Relaxed structures: Mo0.75W0.25S2 on GaS

In the stack, the two sheets are strained by up to about 3% to share a cell.

The stack (Ga26Mo12S58W4), relaxed in r2SCAN+rVV10:
100
Lattice="12.7938 0 0 -6.3969 11.0798 0 0 0 25.1438" pbc="T T F"
S 7.379 0.284 6.994
S 3.936 1.137 6.993
S 0.492 1.989 6.995
S 9.841 2.84 6.993
S 6.397 3.693 6.992
S 2.954 4.547 6.994
S -0.491 5.398 6.995
S 8.858 6.248 6.994
S 5.413 7.103 6.993
S 1.968 7.955 6.995
S -1.476 8.806 6.995
S -4.92 9.659 6.995
S 4.428 10.511 6.995
Ga 0 0 8.082
Ga 9.345 0.851 8.082
Ga 5.902 1.707 8.081
Ga 2.461 2.561 8.082
Ga -0.987 3.409 8.082
Ga 8.364 4.259 8.081
Ga 4.924 5.115 8.081
Ga 1.478 5.967 8.083
Ga -1.968 6.817 8.083
Ga 7.385 7.668 8.082
Ga 3.939 8.521 8.082
Ga 0.491 9.375 8.083
Ga -2.952 10.23 8.082
Ga 9.344 0.851 10.513
Ga 5.903 1.707 10.514
Ga 2.463 2.562 10.513
Ga -0.987 3.409 10.512
Ga 8.364 4.259 10.514
Ga 4.925 5.115 10.514
Ga 1.478 5.968 10.513
Ga -1.968 6.818 10.513
Ga 7.384 7.667 10.513
Ga 3.938 8.521 10.513
Ga 0.49 9.375 10.514
Ga -2.951 10.229 10.513
Ga -6.397 11.079 10.512
S 7.379 0.285 11.604
S 3.937 1.133 11.602
S 0.494 1.987 11.593
S 9.842 2.845 11.601
S 6.397 3.694 11.606
S 2.957 4.545 11.602
S -0.487 5.399 11.601
S 8.858 6.25 11.605
S 5.411 7.102 11.605
S 1.968 7.957 11.605
S -1.477 8.805 11.605
S -4.924 9.655 11.598
S 4.424 10.514 11.598
S 0.305 2.019 15.047
S 3.509 2.022 15.039
S 6.704 2.017 15.034
S 9.909 2.013 15.041
S -1.293 4.78 15.039
S 1.904 4.788 15.036
S 5.107 4.784 15.034
S 8.306 4.785 15.032
S -2.891 7.56 15.034
S 0.311 7.558 15.033
S 3.506 7.558 15.034
S 6.713 7.56 15.035
S -4.485 10.327 15.042
S -1.289 10.329 15.032
S 1.911 10.32 15.035
S 5.112 10.326 15.04
Mo 0.306 0.167 16.59
Mo 3.515 0.169 16.587
Mo 6.702 0.167 16.584
Mo 9.911 0.165 16.588
W -1.29 2.939 16.589
Mo 1.909 2.947 16.588
W 5.108 2.941 16.585
Mo 8.306 2.945 16.585
Mo -2.895 5.707 16.585
Mo 0.313 5.707 16.586
Mo 3.503 5.707 16.585
Mo 6.712 5.707 16.584
W -4.487 8.481 16.586
Mo -1.289 8.487 16.584
W 1.909 8.479 16.585
Mo 5.109 8.485 16.586
S 0.308 2.019 18.138
S 3.512 2.019 18.136
S 6.704 2.018 18.134
S 9.907 2.018 18.136
S -1.29 4.784 18.135
S 1.908 4.787 18.137
S 5.107 4.784 18.134
S 8.305 4.786 18.135
S -2.891 7.558 18.134
S 0.313 7.559 18.134
S 3.506 7.558 18.134
S 6.71 7.558 18.134
S -4.487 10.323 18.136
S -1.289 10.326 18.136
S 1.909 10.323 18.134
S 5.107 10.325 18.138
